Relaxed structures from a DFT study of the Σ11 (77-1)/(-5-57)[1-10] asymmetric tilt grain boundary in diamond-cubic Si

They can include metastable forms and reference structures, such as a clean host or a free molecule. Learned potentials proposed many of the starting structures, and made any amorphous part.

One form of the boundary (Si232), relaxed in r2SCAN:
232
Lattice="7.6993 0 -0.0002 -1.9248 19.1518 -0.0023 0.0397 -8.9663 31.907" pbc="T T T"
Si 5.761 11.645 0.277
Si 1.903 11.67 0.265
Si -0.031 12.995 0.514
Si 3.834 12.979 0.497
Si 5.771 17.014 0.817
Si 3.854 18.386 0.823
Si 1.911 17.022 0.874
Si -0.01 18.405 0.992
Si 3.862 3.363 1.14
Si 0.006 3.353 1.217
Si 1.938 4.689 1.336
Si 5.789 4.699 1.334
Si 0.049 8.569 1.809
Si 3.866 8.588 1.797
Si 1.947 9.926 1.826
Si 5.805 9.893 1.847
Si 3.806 14.129 2.58
Si -0.053 14.155 2.599
Si 1.88 15.507 2.715
Si 5.698 15.527 2.683
Si 5.776 0.537 2.756
Si 3.873 1.882 2.933
Si 1.914 0.558 2.962
Si -0.011 1.892 3.051
Si 5.816 5.867 3.403
Si 2.013 5.725 3.484
Si 0.084 7.105 3.674
Si 3.875 7.148 3.663
Si 1.93 10.997 3.862
Si 5.784 10.992 3.868
Si 0.003 12.319 4.112
Si 3.856 12.314 4.116
Si 5.599 -0.833 4.607
Si 1.819 16.904 4.618
Si 5.622 16.925 4.594
Si 1.785 -0.948 4.742
Si 4.135 2.863 5.058
Si 0.063 3.066 5.136
Si 5.867 4.439 5.231
Si 2.114 4.208 5.335
Si 0.021 8.241 5.778
Si 3.865 8.265 5.774
Si 1.937 9.59 5.768
Si 5.797 9.591 5.774
Si 5.12 0.911 6.163
Si 0.042 12.484 6.454
Si 3.87 12.489 6.46
Si 5.791 15.826 6.641
Si 1.952 15.921 6.714
Si 1.321 -0.053 6.885
Si 7.328 1.527 6.854
Si 0.041 14.654 7.127
Si 3.86 14.66 7.141
Si 1.957 11.381 7.269
Si 5.806 11.4 7.268
Si 1.98 5.433 7.398
Si 5.771 5.468 7.387
Si 3.483 0.451 7.744
Si 0.031 6.81 7.691
Si 3.866 6.859 7.697
Si 0.274 -1.678 8.321
Si 3.931 -1.677 8.541
Si -0.094 2.433 8.997
Si 1.887 3.723 9.003
Si 5.663 3.731 8.983
Si 3.755 2.286 9.153
Si 0.053 14.549 9.435
Si 3.935 14.704 9.434
Si 5.969 -2.083 9.614
Si 1.98 11.32 9.628
Si 5.798 11.305 9.629
Si 2.026 -2.321 9.74
Si 0.028 7.895 9.952
Si 3.866 7.891 9.962
Si 2.013 13.609 10.251
Si 5.806 13.584 10.264
Si 3.88 10.242 10.491
Si 0.039 10.267 10.483
Si 1.904 4.755 11.097
Si 5.729 4.757 11.082
Si 1.941 7.082 11.079
Si 5.793 7.085 11.064
Si -0.025 1.602 11.277
Si 3.831 1.644 11.429
Si 5.831 -1.695 11.918
Si 1.95 -1.731 11.973
Si -0.032 3.83 12.029
Si 3.823 3.873 12.108
Si 1.897 0.603 12.271
Si 5.779 0.622 12.295
Si 1.957 14.075 12.533
Si 5.795 14.071 12.546
Si 0.022 -2.724 12.893
Si 3.901 -2.719 12.855
Si 0.032 10.739 12.881
Si 3.875 10.735 12.885
Si 1.949 7.516 13.411
Si 5.8 7.515 13.396
Si 0.029 13.074 13.428
Si 3.87 13.067 13.447
Si 1.953 9.814 13.913
Si 5.805 9.813 13.895
Si 0 4.216 14.301
Si 3.853 4.249 14.363
Si 0.021 6.566 14.382
Si 3.879 6.593 14.408
Si 1.916 0.934 14.639
Si 5.788 0.953 14.66
Si 0.014 -2.342 15.21
Si 3.886 -2.339 15.182
Si 1.923 3.211 15.201
Si 5.783 3.233 15.224
Si 3.857 -0.021 15.625
Si 0.005 -0.023 15.652
Si 0.022 13.495 15.753
Si 3.86 13.486 15.776
Si 1.953 -3.304 16.129
Si 5.792 -3.313 16.153
Si 1.957 10.203 16.281
Si 5.809 10.205 16.254
Si 0.031 6.949 16.682
Si 3.89 6.97 16.705
Si 1.928 12.521 16.724
Si 5.799 12.524 16.696
Si 0.026 9.228 17.246
Si 3.897 9.248 17.267
Si 1.935 3.589 17.497
Si 5.793 3.616 17.524
Si 1.961 5.932 17.543
Si 5.813 5.965 17.605
Si 0.009 0.368 18.011
Si 3.861 0.368 17.993
Si 1.943 -2.886 18.459
Si 5.785 -2.892 18.478
Si 0.014 2.667 18.51
Si 3.865 2.666 18.495
Si 1.938 -0.553 19.021
Si 5.782 -0.558 19.025
Si 5.792 12.905 19.013
Si 1.912 12.901 19.051
Si 0.019 -3.89 19.36
Si 3.857 -3.893 19.373
Si 0.034 9.559 19.611
Si 3.917 9.579 19.635
Si 1.99 6.309 19.798
Si 5.846 6.351 19.877
Si 3.864 11.912 19.933
Si -0.018 11.876 19.988
Si 1.982 8.538 20.477
Si 5.838 8.58 20.629
Si 0.021 3.097 20.842
Si 3.873 3.1 20.827
Si 0.085 5.425 20.824
Si 3.909 5.427 20.809
Si 1.933 -0.06 21.414
Si 5.775 -0.085 21.423
Si 0.007 -3.403 21.642
Si 3.801 -3.428 21.655
Si 1.948 2.291 21.944
Si 5.786 2.287 21.954
Si 3.787 12.503 22.166
Si 0.016 -1.124 22.277
Si 3.834 -1.139 22.278
Si -0.155 12.264 22.292
Si 1.879 -4.522 22.472
Si 5.761 -4.367 22.471
Si 2.058 7.896 22.753
Si 0.151 6.451 22.923
Si 3.927 6.458 22.903
Si 5.907 7.749 22.908
Si 1.882 11.858 23.365
Si 5.54 11.859 23.585
Si 1.947 3.322 24.209
Si 5.783 3.372 24.215
Si 2.331 9.731 24.162
Si 0.043 4.713 24.519
Si 3.834 4.748 24.508
Si 0.008 -1.219 24.638
Si 3.857 -1.199 24.636
Si 1.953 -4.478 24.765
Si 5.773 -4.472 24.779
Si 4.493 10.234 25.021
Si -1.515 8.655 25.052
Si 3.862 -5.74 25.192
Si 0.023 -5.644 25.265
Si 1.944 -2.308 25.446
Si 5.772 -2.302 25.452
Si 0.693 9.271 25.743
Si 0.017 0.59 26.132
Si 3.876 0.591 26.138
Si 1.949 1.916 26.132
Si 5.793 1.941 26.128
Si 3.7 5.974 26.571
Si -0.053 5.742 26.675
Si 5.75 7.115 26.77
Si 1.679 7.318 26.848
Si 4.028 11.129 27.164
Si 0.192 -6.743 27.311
Si 3.994 -6.723 27.288
Si 0.214 11.014 27.299
Si 1.958 -2.133 27.79
Si 5.81 -2.138 27.793
Si 0.03 -0.81 28.038
Si 3.884 -0.815 28.044
Si 1.939 3.033 28.243
Si 5.73 3.077 28.232
Si 3.801 4.457 28.422
Si -0.002 4.315 28.503
Si 5.825 8.289 28.855
Si 3.899 9.624 28.944
Si 1.94 8.299 28.972
Si 0.115 -5.346 29.223
Si 3.934 -5.325 29.19
Si 0.038 9.645 29.15
Si 5.866 -3.973 29.307
Si 2.008 -3.948 29.326
Si 0.009 0.288 30.058
Si 3.867 0.255 30.08
Si 1.947 1.594 30.109
Si 5.764 1.612 30.097
Si 0.024 5.482 30.572
Si 3.875 5.493 30.57
Si 5.807 6.829 30.689
Si 1.952 6.818 30.766
Si 5.823 -8.223 30.914
Si 3.903 -6.84 31.032
Si 1.96 -8.205 31.083
Si 0.042 -6.832 31.089
Si 1.979 -2.798 31.409
Si 5.844 -2.814 31.392
Si 0.052 -1.463 31.629
Si 3.911 -1.489 31.641

One form of the boundary (Si116), relaxed in r2SCAN:
116
Lattice="3.8497 0 -0.0001 -1.9248 19.1518 0.0053 -0.4363 -8.9565 31.9778" pbc="T T T"
Si 1.897 11.646 0.28
Si -0.04 12.983 0.512
Si 1.908 16.998 0.838
Si -0.001 18.372 0.877
Si 0.024 3.391 1.176
Si 1.957 4.72 1.351
Si 0.046 8.559 1.819
Si 1.953 9.899 1.855
Si -0.1 14.155 2.599
Si 1.811 15.539 2.728
Si 1.941 0.54 2.784
Si 0.046 1.876 2.947
Si 2.06 5.765 3.494
Si 0.104 7.112 3.703
Si 1.867 10.995 3.881
Si -0.065 12.327 4.124
Si 1.673 -0.815 4.63
Si 1.691 16.984 4.622
Si 0.41 2.825 5.095
Si 2.247 4.237 5.307
Si -0.052 8.248 5.808
Si 1.862 9.601 5.803
Si 1.271 0.841 6.275
Si -0.127 12.546 6.465
Si 1.699 15.973 6.715
Si -0.219 14.728 7.148
Si 1.8 11.434 7.275
Si 1.898 5.376 7.407
Si 3.258 0.575 7.607
Si -0.047 6.784 7.703
Si 3.472 -1.584 8.498
Si 1.713 3.652 9.02
Si -0.239 2.272 9.167
Si -0.273 14.664 9.453
Si 1.733 11.335 9.635
Si 1.573 -2.164 9.731
Si -0.155 7.88 9.963
Si 1.665 13.623 10.275
Si -0.189 10.259 10.484
Si 1.688 4.734 11.102
Si 1.758 7.067 11.081
Si -0.224 1.624 11.455
Si 1.67 -1.706 12.007
Si -0.237 3.86 12.115
Si 1.698 0.612 12.372
Si 1.704 14.083 12.563
Si -0.248 -2.716 12.929
Si -0.199 10.742 12.883
Si 1.734 7.513 13.416
Si -0.216 13.076 13.456
Si 1.725 9.818 13.902
Si -0.225 4.246 14.376
Si -0.196 6.59 14.424
Si 1.697 0.949 14.728
Si -0.233 -2.329 15.252
Si 1.697 3.233 15.26
Si -0.23 -0.012 15.717
Si -0.208 13.502 15.786
Si 1.696 -3.298 16.194
Si 1.717 10.216 16.264
Si -0.21 6.971 16.721
Si 1.721 12.533 16.728
Si -0.209 9.255 17.252
Si 1.684 3.614 17.557
Si 1.713 5.958 17.605
Si -0.238 0.386 18.079
Si 1.704 -2.872 18.524
Si -0.246 2.691 18.564
Si 1.686 -0.538 19.098
Si 1.735 12.92 19.051
Si -0.216 -3.879 19.417
Si -0.21 9.592 19.608
Si 1.725 6.344 19.865
Si -0.183 11.91 19.973
Si 1.712 8.58 20.525
Si -0.27 3.137 20.899
Si -0.2 5.47 20.878
Si 1.677 -0.055 21.497
Si -0.178 -3.419 21.706
Si 1.643 2.324 22.017
Si -0.085 12.368 22.25
Si -0.245 -1.131 22.345
Si 1.761 -4.46 22.527
Si 1.726 7.932 22.813
Si -0.225 6.552 22.96
Si -1.984 11.788 23.482
Si 1.535 3.42 24.277
Si -1.77 9.629 24.374
Si -0.41 4.828 24.574
Si -0.313 -1.23 24.705
Si 1.706 -4.524 24.832
Si -0.211 -5.769 25.265
Si 1.614 -2.342 25.515
Si 0.217 9.363 25.705
Si -0.374 0.603 26.178
Si 1.539 1.956 26.172
Si -0.759 5.967 26.674
Si 1.078 7.379 26.886
Si -0.203 -6.78 27.358
Si -0.185 11.019 27.35
Si 1.553 -2.123 27.856
Si -0.379 -0.791 28.099
Si 1.384 3.092 28.277
Si -0.572 4.439 28.486
Si 1.442 8.328 29.033
Si -0.453 9.664 29.196
Si -0.323 -5.335 29.252
Si 1.588 -3.951 29.381
Si -0.465 0.305 30.125
Si 1.442 1.645 30.161
Si -0.469 5.484 30.63
Si 1.464 6.813 30.804
Si 1.489 -8.168 31.104
Si -0.421 -6.794 31.142
Si 1.527 -2.779 31.469
Si -0.409 -1.442 31.7

One form of the boundary (Si114), relaxed in r2SCAN:
114
Lattice="3.8497 0 0.0001 -1.9248 19.1518 0.005 1.5077 4.897 31.2249" pbc="T T T"
Si 0.963 0.675 0.148
Si 2.897 4.795 0.611
Si 0.973 6.146 0.73
Si -0.959 10.216 0.997
Si 0.965 11.558 1.118
Si -0.972 15.469 1.457
Si 0.947 16.799 1.497
Si 0.952 1.797 2.246
Si 2.884 3.164 2.341
Si 0.977 7.448 2.693
Si 2.91 8.782 2.857
Si 0.986 12.701 3.184
Si -0.954 14.036 3.351
Si 0.899 17.874 3.535
Si -1.028 19.183 3.809
Si 2.883 4.534 4.251
Si 0.988 5.866 4.391
Si 3.021 9.914 4.944
Si 1.064 11.279 5.047
Si 0.879 16.492 5.448
Si -1.036 15.17 5.453
Si -1.124 19.358 6.147
Si 2.632 3.557 6.337
Si 1.338 6.907 6.478
Si 3.197 8.255 6.64
Si 0.709 2.366 6.83
Si 0.802 18.273 6.96
Si 0.916 12.441 7.113
Si 2.825 13.807 7.399
Si 2.273 5.248 7.971
Si 2.849 9.342 8.684
Si 0.913 10.709 8.678
Si 0.602 2.416 9.124
Si 0.42 4.758 9.276
Si 0.733 18.243 9.32
Si 2.726 14.847 9.652
Si 0.629 20.529 9.944
Si 2.668 17.197 10.19
Si 0.826 11.706 10.776
Si 0.799 14.032 10.759
Si 2.743 8.55 10.953
Si 0.684 5.228 11.55
Si 2.745 10.773 11.72
Si 0.801 7.552 11.903
Si 0.733 21.006 12.218
Si 2.621 4.219 12.494
Si 2.675 17.677 12.579
Si 0.767 14.46 13.085
Si 2.666 20.009 13.125
Si 0.75 16.755 13.599
Si 2.703 11.161 13.982
Si 2.688 13.512 14.061
Si 0.776 7.884 14.275
Si 2.658 4.597 14.819
Si 0.774 10.158 14.865
Si 2.694 6.915 15.262
Si 2.692 20.425 15.449
Si 0.742 3.632 15.774
Si 0.739 17.142 15.962
Si 2.66 13.899 16.358
Si 0.775 19.46 16.404
Si 2.658 16.173 16.949
Si 0.745 10.545 17.162
Si 0.73 12.896 17.241
Si 2.683 7.302 17.624
Si 0.767 4.048 18.099
Si 2.666 9.597 18.138
Si 0.758 6.38 18.644
Si 0.812 19.838 18.729
Si 2.7 3.051 19.005
Si 2.632 16.505 19.321
Si 0.689 13.284 19.503
Si 2.75 18.829 19.673
Si 0.69 15.507 20.271
Si 2.607 12.351 20.447
Si 2.634 10.025 20.465
Si 0.765 6.86 21.033
Si 2.805 3.528 21.28
Si 0.707 9.21 21.572
Si 2.7 5.814 21.903
Si 3.013 19.299 21.948
Si 2.831 21.641 22.099
Si 2.52 13.348 22.546
Si 0.584 14.715 22.54
Si 1.16 18.809 23.252
Si 0.608 10.25 23.825
Si 2.517 11.616 24.11
Si 2.632 5.784 24.263
Si 2.724 21.691 24.394
Si 0.237 15.802 24.583
Si 2.095 17.15 24.745
Si 0.801 20.5 24.887
Si 4.558 4.699 25.077
Si 2.554 7.565 25.775
Si 4.469 8.887 25.771
Si 2.369 12.778 26.177
Si 0.413 14.143 26.279
Si 2.446 18.191 26.832
Si 0.55 19.523 26.973
Si 4.461 4.874 27.415
Si 2.534 6.183 27.688
Si 4.388 10.021 27.873
Si 2.448 11.356 28.04
Si 0.524 15.275 28.367
Si 2.456 16.609 28.531
Si 0.549 20.893 28.883
Si 2.482 22.26 28.977
Si 2.487 7.258 29.726
Si 4.406 8.588 29.766
Si 2.469 12.499 30.105
Si 4.393 13.841 30.226
Si 2.461 17.911 30.494
Si 0.537 19.262 30.613
Si 2.471 23.382 31.075

One form of the boundary (Si114), relaxed in r2SCAN:
114
Lattice="3.8497 0 0.0001 -1.9248 19.1518 0.0045 -0.4116 3.1259 31.2465" pbc="T T T"
Si 0.961 0.65 0.073
Si 2.885 4.74 0.43
Si 0.961 6.096 0.65
Si -0.961 10.149 1.044
Si 0.967 11.532 1.163
Si -0.957 15.624 1.593
Si 0.968 16.965 1.698
Si 0.959 1.782 2.101
Si 2.877 3.099 2.106
Si 0.949 7.228 2.75
Si 2.881 8.593 2.846
Si 0.976 12.819 3.172
Si -0.939 14.154 3.403
Si 0.989 18.12 3.758
Si -0.951 19.456 3.954
Si 2.83 4.173 4.124
Si 0.903 5.483 4.356
Si -0.968 9.952 4.767
Si 0.987 11.278 4.906
Si -0.827 15.298 5.492
Si 1.067 16.672 5.599
Si 2.808 2.766 6.021
Si 0.894 1.439 6.052
Si 0.801 5.647 6.695
Si 2.626 8.991 6.86
Si 1.33 12.314 7.006
Si -0.657 13.653 7.196
Si 0.701 7.81 7.352
Si 2.726 4.559 7.508
Si 0.924 17.837 7.67
Si -1.017 19.203 7.986
Si 2.26 10.667 8.517
Si -0.988 14.737 9.245
Si 0.926 16.103 9.228
Si 0.583 7.848 9.637
Si 0.407 10.186 9.838
Si 2.652 4.501 9.862
Si 0.812 1.085 10.255
Si 2.534 6.801 10.431
Si 0.739 3.445 10.726
Si 0.841 17.106 11.32
Si 0.812 19.425 11.38
Si -1.089 13.96 11.523
Si 0.666 10.641 12.132
Si -1.088 16.191 12.266
Si 0.82 12.97 12.482
Si 2.632 7.272 12.69
Si 0.743 3.912 13.104
Si 2.6 9.619 13.08
Si 0.711 6.261 13.55
Si 0.786 19.835 13.733
Si 2.67 2.988 14.132
Si -1.113 16.582 14.521
Si -1.139 18.911 14.767
Si 0.815 13.309 14.858
Si 2.627 9.977 15.43
Si 0.811 15.613 15.409
Si 0.703 6.672 15.837
Si -1.113 12.308 15.816
Si 0.699 8.976 16.388
Si 2.653 3.374 16.479
Si 2.627 5.703 16.724
Si -1.156 19.297 17.114
Si 0.728 2.451 17.513
Si 0.803 16.024 17.696
Si 0.771 18.373 18.142
Si -1.086 12.666 18.166
Si -1.118 15.013 18.556
Si 0.694 9.316 18.764
Si 2.602 6.095 18.979
Si 0.848 11.644 19.114
Si 2.603 8.325 19.723
Si 0.702 2.86 19.865
Si 0.673 5.179 19.926
Si 0.775 18.84 20.52
Si -1.02 15.484 20.815
Si 0.702 21.2 20.991
Si 1.107 12.099 21.408
Si -1.138 17.784 21.384
Si 0.931 14.437 21.609
Si 0.588 6.182 22.017
Si 2.502 7.548 22.001
Si -0.746 11.618 22.729
Si 2.531 3.082 23.26
Si 0.589 4.448 23.576
Si -1.212 17.726 23.737
Si 0.813 14.475 23.893
Si 2.171 8.632 24.05
Si 0.184 9.972 24.24
Si -1.112 13.294 24.386
Si 0.713 16.638 24.55
Si -1.294 19.519 25.224
Si 0.62 20.846 25.194
Si 0.447 5.614 25.647
Si 2.341 6.987 25.754
Si 0.527 11.007 26.34
Si 2.482 12.333 26.479
Si 0.611 16.802 26.889
Si -1.316 18.112 27.121
Si 2.465 2.829 27.292
Si 0.525 4.165 27.487
Si 2.453 8.132 27.843
Si 0.538 9.466 28.073
Si -1.367 13.692 28.4
Si 0.565 15.058 28.496
Si -1.363 19.186 29.14
Si 0.555 20.503 29.144
Si 0.546 5.32 29.548
Si 2.471 6.661 29.652
Si 0.547 10.753 30.083
Si 2.475 12.136 30.202
Si 0.553 16.189 30.596
Si -1.371 17.545 30.816
Si 0.553 21.635 31.173
